Relaxed structures: Fm-3m ThP(100) on Fd-3m Ge(110)

4 cells of ThP(100) on 3 of Ge(110), with [001] along [001]; the film is strained by +2.5% and −3.4% in the plane and +0.3% along its normal. The learned potential PET-MAD placed the film on the substrate, for up to three pairs of terminations. DFT then relaxed up to 6 Å on each side of the interface, with the rest of the substrate held and the rest of the film rigid, and the same atoms of each slab alone.

The interface (66 Ge, 6 H, 16 P and 16 Th atoms), relaxed in r2SCAN+rVV10:
104
Lattice="0 5.658 0 -12.0024 0 0 0 0 46.08" pbc="T T F"
H -11.991 1.942 6.604
H -7.991 1.942 6.604
H -3.99 1.942 6.604
H -10.001 5.136 6.6
H -6 5.136 6.6
H -1.999 5.136 6.6
Ge -11.999 2.852 7.846
Ge -7.998 2.852 7.846
Ge -3.997 2.852 7.846
Ge -9.998 4.229 7.846
Ge -5.997 4.229 7.846
Ge -1.997 4.229 7.846
Ge -9.998 0.001 9.818
Ge -5.998 0.001 9.818
Ge -1.997 0.001 9.818
Ge -11.998 1.418 9.817
Ge -7.998 1.418 9.817
Ge -3.997 1.418 9.817
Ge -12.001 2.829 11.82
Ge -8 2.829 11.82
Ge -3.999 2.829 11.82
Ge -9.999 4.246 11.819
Ge -5.999 4.246 11.819
Ge -1.998 4.246 11.819
Ge -10.002 0 13.82
Ge -6.001 0 13.82
Ge -2 0 13.82
Ge -8.002 1.415 13.82
Ge -4.001 1.415 13.82
Ge 0 1.415 13.82
Ge -8.002 2.829 15.821
Ge -4.001 2.829 15.821
Ge 0 2.829 15.821
Ge -10.002 4.244 15.821
Ge -6.001 4.244 15.821
Ge -2 4.244 15.821
Ge -10.002 0 17.821
Ge -6.001 0 17.821
Ge -2 0 17.821
Ge -8.002 1.415 17.821
Ge -4.001 1.415 17.821
Ge 0 1.415 17.821
Ge -8.002 2.829 19.822
Ge -4.001 2.829 19.822
Ge 0 2.829 19.822
Ge -10.002 4.244 19.822
Ge -6.001 4.244 19.822
Ge -2 4.244 19.822
Ge -10.002 0 21.822
Ge -6.001 0 21.822
Ge -2 0 21.822
Ge -8.002 1.415 21.822
Ge -4.001 1.415 21.822
Ge 0 1.415 21.822
Ge -8.008 2.817 23.835
Ge -3.999 2.817 23.835
Ge -0.002 2.838 23.809
Ge -6.004 4.234 23.808
Ge -10 4.255 23.834
Ge -2.007 4.255 23.834
Ge -6.005 0.007 25.8
Ge -0.004 1.405 25.8
Ge -8.006 1.439 25.866
Ge -4.005 1.438 25.865
Ge -10.005 5.633 25.865
Ge -2.005 5.631 25.866
Ge -0.004 2.852 27.745
Ge -6.004 4.226 27.75
Ge -8.056 2.688 27.999
Ge -3.96 2.684 27.998
Ge -9.958 4.387 28
Ge -2.059 4.383 28
Th -9.016 0.71 30.348
Th -3.018 0.707 30.348
Th -6.017 3.424 30.536
Th -0.015 3.651 30.536
P -6.017 0.618 30.779
P -0.016 0.799 30.777
P -9.019 3.538 30.891
P -3.016 3.536 30.891
P -9.018 0.709 33.493
P -3.017 0.708 33.493
Th -6.018 0.672 33.64
Th -0.017 0.745 33.639
P -6.018 3.509 33.558
P -0.017 3.566 33.557
Th -9.019 3.538 33.676
Th -3.018 3.537 33.676
Th -9.018 0.708 36.554
P -6.02 0.708 36.567
Th -3.017 0.708 36.554
P -0.019 0.708 36.567
P -9.021 3.537 36.567
Th -6.018 3.537 36.554
P -3.019 3.537 36.567
Th -0.016 3.537 36.554
Th -6.02 0.701 39.348
Th -0.019 0.701 39.348
Th -9.021 3.53 39.348
Th -3.02 3.53 39.348
P -9.019 0.703 39.558
P -3.018 0.703 39.558
P -6.019 3.532 39.558
P -0.018 3.532 39.558

The strained slab of Fm-3m ThP(100) alone (16 P and 16 Th atoms), relaxed in r2SCAN+rVV10:
32
Lattice="0 5.658 0 -12.0024 0 0 0 0 22.4" pbc="T T F"
P -6.016 0.708 6.718
P -0.015 0.708 6.718
P -9.017 3.537 6.718
P -3.016 3.537 6.718
Th -9.017 0.709 6.943
Th -3.016 0.709 6.943
Th -6.016 3.538 6.943
Th -0.015 3.538 6.943
P -9.017 0.711 9.741
Th -6.017 0.711 9.741
P -3.016 0.711 9.741
Th -0.015 0.711 9.741
Th -9.017 3.54 9.741
P -6.016 3.54 9.741
Th -3.016 3.54 9.741
P -0.015 3.54 9.741
Th -9.016 0.713 12.648
Th -3.015 0.713 12.648
Th -6.015 3.542 12.648
Th -0.014 3.542 12.648
P -6.018 0.713 12.661
P -0.017 0.713 12.661
P -9.019 3.542 12.661
P -3.017 3.542 12.661
Th -6.018 0.706 15.442
Th -0.017 0.706 15.442
Th -9.019 3.535 15.442
Th -3.018 3.535 15.442
P -9.017 0.707 15.651
P -3.016 0.707 15.651
P -6.017 3.536 15.651
P -0.015 3.536 15.651
